Relaxed structures: Fm-3m ScS(100) on P63/mmc Ti3Al(10-10)

8 cells of ScS(100) on 4 of Ti3Al(10-10), with [01-1] along [1-213]; the film is strained by +1.2% and −3.2% in the plane and +0.5% along its normal. The learned potential PET-MAD placed the film on the substrate, for up to three pairs of terminations. DFT then relaxed up to 6 Å on each side of the interface, with the rest of the substrate held and the rest of the film rigid, and the same atoms of each slab alone.

The interface (24 Al, 40 S, 40 Sc and 72 Ti atoms), relaxed in r2SCAN+rVV10:
176
Lattice="4.6238 5.7405 0 -9.2475 11.4809 0 0 0 40.32" pbc="T T F"
Ti -1.16 4.375 7.288
Ti 3.464 4.375 7.288
Ti -1.16 7.109 7.291
Ti 3.464 7.109 7.291
Ti -5.783 10.115 7.288
Ti -1.16 10.115 7.288
Ti -5.784 12.85 7.291
Ti -1.16 12.85 7.291
Al 1.153 2.872 7.949
Al -3.471 8.613 7.949
Al 1.153 8.613 7.949
Al -3.471 14.353 7.949
Ti -3.469 5.742 8.074
Ti 1.155 5.742 8.074
Ti -8.093 11.482 8.074
Ti -3.469 11.482 8.074
Ti -1.157 2.871 9.59
Ti -5.781 8.611 9.59
Ti -1.157 8.611 9.59
Ti -5.781 14.352 9.59
Al -1.159 5.742 9.683
Al 3.465 5.742 9.683
Al -5.783 11.483 9.683
Al -1.159 11.483 9.683
Ti -3.47 4.33 10.447
Ti 1.153 4.33 10.447
Ti -3.469 7.154 10.447
Ti 1.155 7.154 10.447
Ti -8.094 10.07 10.447
Ti -3.47 10.07 10.447
Ti -8.093 12.894 10.447
Ti -3.469 12.894 10.447
Ti -1.156 4.335 12.145
Ti 3.468 4.335 12.145
Ti -1.156 7.146 12.145
Ti 3.468 7.146 12.145
Ti -5.78 10.076 12.145
Ti -1.156 10.076 12.145
Ti -5.78 12.886 12.145
Ti -1.156 12.886 12.145
Ti 1.156 2.87 12.991
Al -3.468 5.74 12.957
Al 1.156 5.74 12.957
Ti -3.468 8.611 12.991
Ti 1.156 8.611 12.991
Al -8.092 11.481 12.957
Al -3.468 11.481 12.957
Ti -3.468 14.351 12.991
Al -1.156 2.87 14.614
Ti -1.156 5.74 14.579
Ti 3.468 5.74 14.579
Al -5.78 8.611 14.614
Al -1.156 8.611 14.614
Ti -5.78 11.481 14.579
Ti -1.156 11.481 14.579
Al -5.78 14.351 14.614
Ti 1.156 1.465 15.425
Ti 1.156 4.276 15.425
Ti -3.468 7.205 15.425
Ti 1.156 7.205 15.425
Ti -3.468 10.016 15.425
Ti 1.156 10.016 15.425
Ti -3.468 12.946 15.425
Ti -3.468 15.756 15.425
Ti -1.148 1.501 17.12
Ti -1.163 4.289 17.13
Ti -5.797 7.196 17.125
Ti -1.156 7.208 17.134
Ti -5.753 10 17.088
Ti -1.157 9.989 17.129
Ti -5.785 12.977 17.104
Ti -5.755 15.775 17.16
Ti 1.159 5.717 17.835
Al 1.134 2.893 17.949
Ti -3.52 5.757 17.887
Al -3.432 8.604 17.943
Al 1.176 8.617 17.904
Ti -8.026 11.484 17.882
Ti -3.506 11.471 17.941
Al -3.471 14.339 17.902
Al -1.164 5.735 19.462
Al 3.534 5.921 19.457
Ti -5.765 8.672 19.473
Al -1.201 11.391 19.523
Al -5.743 11.507 19.614
Ti -5.773 14.309 19.588
Ti -1.138 8.571 19.77
Ti -1.08 2.973 20.013
Ti -3.476 4.341 20.21
Ti 1.286 4.558 20.219
Ti 1.178 7.119 20.171
Ti -3.702 15.821 20.192
Ti -3.5 7.071 20.29
Ti -7.963 12.876 20.306
Ti -3.19 12.984 20.336
Ti -3.598 9.979 20.37
S -1.969 8.237 22.215
Sc -1.315 5.708 22.295
S -3.913 5.42 22.408
S 1.175 5.988 22.409
Sc 3.677 6.378 22.377
S -5.135 15.341 22.4
S -1.211 3.173 22.492
Sc -1.805 10.774 22.539
Sc -5.127 12.812 22.524
Sc 0.823 8.552 22.649
Sc -7.07 10.004 22.637
S -4.507 10.374 22.644
S -7.637 12.445 22.648
Sc 1.379 3.427 22.709
Sc -4.592 7.882 22.734
S -2.504 13.191 22.658
Sc -1.197 3.167 25.017
Sc -4.048 5.318 25.031
Sc 1.127 6.05 25.031
Sc -1.79 8.193 24.955
Sc -5.195 15.368 25.031
S -1.46 5.689 25.065
S 3.713 6.389 25.099
S -2.015 10.688 25.145
Sc -7.564 12.498 25.134
S -4.957 12.859 25.149
S 1.426 3.541 25.197
S -4.362 7.823 25.207
S 0.825 8.547 25.166
S -7.236 9.981 25.183
Sc -4.606 10.341 25.151
Sc -2.343 13.192 25.157
S -1.176 3.168 27.74
Sc 1.425 3.527 27.74
S -4.066 5.321 27.74
Sc -1.465 5.679 27.74
S 1.136 6.038 27.74
Sc 3.737 6.397 27.74
Sc -4.355 7.832 27.74
S -1.754 8.191 27.74
Sc 0.847 8.55 27.74
Sc -7.245 9.985 27.74
S -4.644 10.344 27.74
Sc -2.043 10.702 27.74
S -7.534 12.496 27.74
Sc -4.933 12.855 27.74
S -2.332 13.214 27.74
S -5.222 15.366 27.74
S 1.422 3.522 30.286
S -1.468 5.675 30.286
S 3.734 6.392 30.286
S -4.358 7.827 30.286
S 0.844 8.545 30.286
S -7.247 9.98 30.286
S -2.046 10.697 30.286
S -4.935 12.85 30.286
Sc -1.177 3.163 30.377
Sc -4.067 5.316 30.377
Sc 1.135 6.033 30.377
Sc -1.755 8.186 30.377
Sc -4.645 10.339 30.377
Sc -7.535 12.491 30.377
Sc -2.333 13.209 30.377
Sc -5.223 15.362 30.377
Sc 1.421 3.523 32.75
Sc -1.469 5.676 32.75
Sc 3.733 6.393 32.75
Sc -4.359 7.828 32.75
Sc 0.843 8.546 32.75
Sc -7.249 9.981 32.75
Sc -2.047 10.699 32.75
Sc -4.937 12.851 32.75
S -1.18 3.164 33.077
S -4.07 5.317 33.077
S 1.132 6.034 33.077
S -1.758 8.187 33.077
S -4.647 10.339 33.077
S -7.537 12.492 33.077
S -2.336 13.21 33.077
S -5.226 15.362 33.077

The strained slab of Fm-3m ScS(100) alone (40 S and 40 Sc atoms), relaxed in r2SCAN+rVV10:
80
Lattice="4.6238 5.7405 0 -9.2475 11.4809 0 0 0 24" pbc="T T F"
S -1.154 3.179 6.638
S -4.044 5.332 6.638
S 1.158 6.05 6.638
S -1.732 8.202 6.638
S -4.622 10.355 6.638
S -7.512 12.508 6.638
S -2.31 13.225 6.638
S -5.2 15.378 6.638
Sc 1.447 3.538 6.998
Sc -1.443 5.691 6.998
Sc 3.759 6.409 6.997
Sc -4.332 7.844 6.998
Sc 0.869 8.561 6.998
Sc -7.223 9.996 6.998
Sc -2.022 10.714 6.998
Sc -4.911 12.867 6.998
Sc -1.153 3.18 9.335
Sc -4.041 5.333 9.335
Sc 1.16 6.05 9.335
Sc -1.731 8.202 9.335
Sc -4.619 10.356 9.335
Sc -7.509 12.508 9.335
Sc -2.309 13.226 9.335
Sc -5.198 15.378 9.335
S 1.448 3.538 9.455
S -1.441 5.691 9.455
S 3.761 6.409 9.455
S -4.332 7.844 9.455
S 0.87 8.561 9.455
S -7.221 9.997 9.455
S -2.018 10.714 9.455
S -4.909 12.867 9.455
S -1.151 3.182 12.005
Sc 1.45 3.541 12.005
S -4.041 5.335 12.005
Sc -1.44 5.694 12.005
S 1.161 6.052 12.005
Sc 3.762 6.411 12.005
Sc -4.33 7.846 12.005
S -1.729 8.205 12.005
Sc 0.872 8.564 12.005
Sc -7.22 9.999 12.005
S -4.619 10.358 12.005
Sc -2.018 10.717 12.005
S -7.508 12.51 12.005
Sc -4.908 12.869 12.005
S -2.307 13.228 12.005
S -5.197 15.381 12.005
Sc -1.152 3.177 14.641
S 1.448 3.536 14.55
Sc -4.042 5.33 14.641
S -1.442 5.689 14.55
Sc 1.16 6.048 14.641
S 3.759 6.406 14.55
S -4.332 7.841 14.55
Sc -1.73 8.2 14.641
S 0.87 8.559 14.55
S -7.222 9.994 14.55
Sc -4.62 10.353 14.641
S -2.02 10.712 14.55
Sc -7.509 12.505 14.641
S -4.91 12.864 14.55
Sc -2.308 13.223 14.641
Sc -5.197 15.376 14.641
Sc 1.446 3.537 17.014
Sc -1.444 5.69 17.014
Sc 3.758 6.408 17.014
Sc -4.334 7.843 17.014
Sc 0.868 8.56 17.014
Sc -7.223 9.995 17.014
Sc -2.022 10.713 17.014
Sc -4.912 12.866 17.014
S -1.154 3.178 17.341
S -4.044 5.331 17.341
S 1.157 6.048 17.341
S -1.732 8.201 17.341
S -4.622 10.354 17.341
S -7.512 12.506 17.341
S -2.31 13.224 17.341
S -5.2 15.377 17.341

The interface (24 Al, 40 S, 40 Sc and 72 Ti atoms), relaxed in r2SCAN+rVV10:
176
Lattice="4.6238 5.7405 0 -9.2475 11.4809 0 0 0 40.32" pbc="T T F"
Ti -1.157 5.745 7.139
Ti 3.467 5.745 7.139
Ti -5.781 11.486 7.139
Ti -1.157 11.486 7.139
Al -1.158 2.874 7.178
Al -5.782 8.614 7.178
Al -1.158 8.614 7.178
Al -5.782 14.355 7.178
Ti 1.154 1.465 7.993
Ti 1.161 4.28 7.993
Ti -3.47 7.205 7.993
Ti 1.154 7.205 7.993
Ti -3.463 10.021 7.993
Ti 1.161 10.021 7.993
Ti -3.47 12.946 7.993
Ti -3.463 15.761 7.993
Ti -1.159 1.438 9.629
Ti -1.155 4.302 9.63
Ti -5.782 7.179 9.629
Ti -1.158 7.178 9.629
Ti -5.779 10.043 9.63
Ti -1.155 10.043 9.63
Ti -5.782 12.919 9.629
Ti -5.779 15.783 9.63
Al 1.152 2.872 10.462
Ti -3.468 5.743 10.487
Ti 1.156 5.743 10.487
Al -3.472 8.612 10.462
Al 1.152 8.612 10.462
Ti -8.091 11.484 10.487
Ti -3.468 11.484 10.487
Al -3.472 14.353 10.462
Ti -1.156 2.87 12.072
Al -1.156 5.74 12.107
Al 3.468 5.74 12.107
Ti -5.78 8.611 12.072
Ti -1.156 8.611 12.072
Al -5.78 11.481 12.107
Al -1.156 11.481 12.107
Ti -5.78 14.351 12.072
Ti -3.468 4.335 12.918
Ti 1.156 4.335 12.918
Ti -3.468 7.146 12.918
Ti 1.156 7.146 12.918
Ti -8.092 10.076 12.918
Ti -3.468 10.076 12.918
Ti -8.092 12.886 12.918
Ti -3.468 12.886 12.918
Ti -1.156 4.335 14.61
Ti 3.468 4.335 14.61
Ti -1.156 7.146 14.61
Ti 3.468 7.146 14.61
Ti -5.78 10.076 14.61
Ti -1.156 10.076 14.61
Ti -5.78 12.886 14.61
Ti -1.156 12.886 14.61
Al -3.468 5.74 15.421
Al 1.156 5.74 15.421
Al -8.092 11.481 15.421
Al -3.468 11.481 15.421
Ti 1.156 2.87 15.456
Ti -3.468 8.611 15.456
Ti 1.156 8.611 15.456
Ti -3.468 14.351 15.456
Ti 3.466 5.733 17.046
Ti -1.142 5.77 17.028
Ti -5.787 11.461 17.033
Ti -1.14 11.516 17.005
Al -1.163 2.878 17.124
Al -1.143 8.631 17.091
Al -5.794 14.334 17.085
Al -5.772 8.615 17.157
Ti -3.46 7.181 17.777
Ti 1.2 7.187 17.846
Ti -8.073 10.07 17.841
Ti -8.089 12.907 17.822
Ti -3.491 12.9 17.752
Ti -3.488 4.337 17.941
Ti 1.083 4.304 17.907
Ti -3.425 10.104 17.886
Ti -1.091 7.124 19.41
Ti -1.221 12.597 19.479
Ti -5.867 15.649 19.469
Ti -1.103 1.41 19.589
Ti -5.91 12.496 19.613
Ti -1.135 4.303 19.938
Ti -5.909 9.73 20.005
Al -3.665 14.156 20.026
Al -3.473 8.535 20.068
Al 1.182 2.75 20.222
Al 1.176 8.575 20.219
Ti -1.158 9.919 20.196
Ti 1.217 5.735 20.402
Ti -3.394 5.795 20.4
Ti -8.377 11.197 20.471
Ti -3.588 11.38 20.46
Sc -0.739 7.06 22.307
S -0.183 4.549 22.45
S 1.99 7.243 22.543
Sc -1.15 12.085 22.545
Sc 2.57 4.786 22.744
S -5.995 8.847 22.737
S -0.846 9.549 22.741
Sc -6.187 11.337 22.745
Sc -3.98 14.196 22.718
Sc -0.031 2.02 22.755
Sc -2.82 4.054 22.815
S -3.209 6.561 22.769
Sc -3.423 9.148 22.786
S -8.779 11.01 22.826
S -3.665 11.676 22.834
S -6.576 13.799 22.763
Sc -0.237 4.495 25.162
S -0.525 7.005 25.211
Sc 2.087 7.358 25.207
S 0.048 2.003 25.325
S 2.366 4.853 25.318
Sc -3.127 6.607 25.305
Sc -5.999 8.822 25.306
Sc -0.783 9.531 25.28
S -6.29 11.323 25.342
Sc -3.694 11.666 25.329
S -1.1 12.043 25.281
Sc -6.618 13.827 25.326
S -3.984 14.192 25.337
Sc -4.278 16.72 25.326
S -2.818 4.116 25.353
S -3.394 9.144 25.355
Sc 0.062 1.985 27.922
Sc -2.828 4.138 27.922
S -0.227 4.496 27.922
Sc 2.374 4.855 27.922
S -3.117 6.649 27.922
Sc -0.516 7.008 27.922
S 2.085 7.367 27.922
S -6.007 8.802 27.922
Sc -3.406 9.16 27.922
S -0.805 9.519 27.922
Sc -6.296 11.313 27.922
S -3.695 11.672 27.922
Sc -1.094 12.031 27.922
S -6.585 13.825 27.922
Sc -3.984 14.183 27.922
S -4.273 16.695 27.922
S 0.06 1.98 30.467
S -2.83 4.133 30.467
S 2.372 4.85 30.467
S -0.518 7.003 30.467
S -3.408 9.156 30.467
S -6.298 11.308 30.467
S -1.096 12.026 30.467
S -3.986 14.178 30.467
Sc -0.228 4.491 30.558
Sc -3.118 6.644 30.558
Sc 2.084 7.362 30.558
Sc -6.007 8.797 30.558
Sc -0.806 9.514 30.558
Sc -3.695 11.667 30.558
Sc -6.585 13.82 30.558
Sc -4.274 16.69 30.558
Sc 0.058 1.981 32.931
Sc -2.832 4.134 32.931
Sc 2.37 4.851 32.931
Sc -0.52 7.004 32.931
Sc -3.41 9.157 32.931
Sc -6.3 11.309 32.931
Sc -1.098 12.027 32.931
Sc -3.988 14.18 32.931
S -0.23 4.492 33.259
S -3.12 6.645 33.259
S 2.081 7.362 33.259
S -6.01 8.798 33.259
S -0.808 9.515 33.259
S -3.698 11.668 33.259
S -6.588 13.82 33.259
S -4.276 16.691 33.259
